Relaxed structures: Cmcm Ta3N5(110) on Cm ScAl3N4(010) [wurtzite (11-20)]

1 cell of Ta3N5(110) on 1 of ScAl3N4(010), with [1-10] along [001]; the film is strained by +2.1% and −1.6% in the plane and −0.4% along its normal. The learned potential PET-MAD placed the film on the substrate, for up to three pairs of terminations. DFT then relaxed up to 6 Å on each side of the interface, with the rest of the substrate held and the rest of the film rigid, and the same atoms of each slab alone.

The strained slab of Cmcm Ta3N5(110) alone (70 N and 42 Ta atoms), relaxed in r2SCAN+rVV10:
112
Lattice="5.592 0 0 0.0003 10.1111 0 0 0 38.4" pbc="T T F"
N 2.808 1.27 7.268
N 2.808 7.821 7.267
N 3.486 4.545 7.6
Ta 3.649 9.601 7.814
Ta 4.181 2.636 8.017
Ta 4.181 6.455 8.017
N 5.237 0.785 8.16
N 5.236 8.306 8.162
N 0.56 3.216 8.464
N 0.56 5.875 8.462
Ta 1.33 1.415 8.749
Ta 1.33 7.676 8.749
Ta 1.938 4.546 9.018
N 2.47 9.601 9.302
N 3.129 2.729 9.562
N 3.129 6.363 9.561
N 1.171 1.276 10.838
N 1.17 7.815 10.839
N 1.845 4.546 11.093
Ta 2.236 9.602 11.307
Ta 2.868 2.623 11.561
Ta 2.867 6.468 11.559
N 3.703 0.806 11.871
N 3.702 8.286 11.873
N 4.63 3.223 12.168
N 4.63 5.87 12.168
Ta 5.461 1.397 12.445
Ta 5.457 7.695 12.446
Ta 0.497 4.546 12.676
N 0.909 9.602 12.841
N 1.584 2.763 13.092
N 1.587 6.327 13.092
N 5.337 1.271 14.47
N 5.342 7.819 14.472
N 0.427 4.546 14.723
Ta 0.837 9.602 14.886
Ta 1.47 2.638 15.12
Ta 1.466 6.455 15.116
N 2.302 0.816 15.423
N 2.304 8.278 15.419
N 3.224 3.221 15.753
N 3.222 5.871 15.753
Ta 4.061 1.397 16.055
Ta 4.057 7.695 16.056
Ta 4.689 4.546 16.286
N 5.101 9.602 16.451
N 0.183 2.763 16.702
N 0.187 6.327 16.702
N 3.937 1.271 18.08
N 3.942 7.819 18.082
N 4.618 4.546 18.333
Ta 5.029 9.602 18.496
Ta 0.069 2.638 18.73
Ta 0.065 6.455 18.726
N 0.902 0.816 19.033
N 0.903 8.278 19.029
N 1.824 3.221 19.363
N 1.822 5.871 19.363
Ta 2.661 1.397 19.665
Ta 2.657 7.695 19.666
Ta 3.289 4.546 19.896
N 3.7 9.602 20.061
N 4.375 2.763 20.312
N 4.379 6.327 20.312
N 2.537 1.271 21.69
N 2.542 7.819 21.692
N 3.218 4.546 21.943
Ta 3.629 9.602 22.106
Ta 4.261 2.638 22.34
Ta 4.257 6.455 22.336
N 5.093 0.816 22.643
N 5.095 8.278 22.639
N 0.424 3.221 22.973
N 0.421 5.871 22.973
Ta 1.261 1.397 23.275
Ta 1.257 7.695 23.276
Ta 1.889 4.546 23.506
N 2.3 9.602 23.671
N 2.975 2.763 23.922
N 2.978 6.327 23.922
N 1.137 1.271 25.3
N 1.142 7.819 25.302
N 1.818 4.546 25.553
Ta 2.229 9.602 25.716
Ta 2.861 2.638 25.95
Ta 2.857 6.455 25.946
N 3.695 8.278 26.249
N 3.693 0.816 26.253
N 4.62 3.229 26.502
N 4.617 5.861 26.502
Ta 5.459 1.412 26.844
Ta 5.456 7.677 26.844
Ta 0.5 4.545 27.082
N 0.904 9.603 27.301
N 1.551 2.764 27.552
N 1.551 6.329 27.552
N 5.174 1.281 28.836
N 5.173 7.811 28.834
N 0.256 4.547 29.102
Ta 0.788 9.602 29.384
Ta 1.38 2.636 29.669
Ta 1.378 6.456 29.667
N 2.161 0.822 29.932
N 2.163 8.273 29.927
N 3.053 3.259 30.286
N 3.049 5.834 30.292
Ta 4.13 1.395 30.384
Ta 4.128 7.704 30.382
Ta 4.643 4.547 30.579
N 4.783 9.602 30.83
N 5.497 2.766 31.123
N 5.492 6.331 31.12
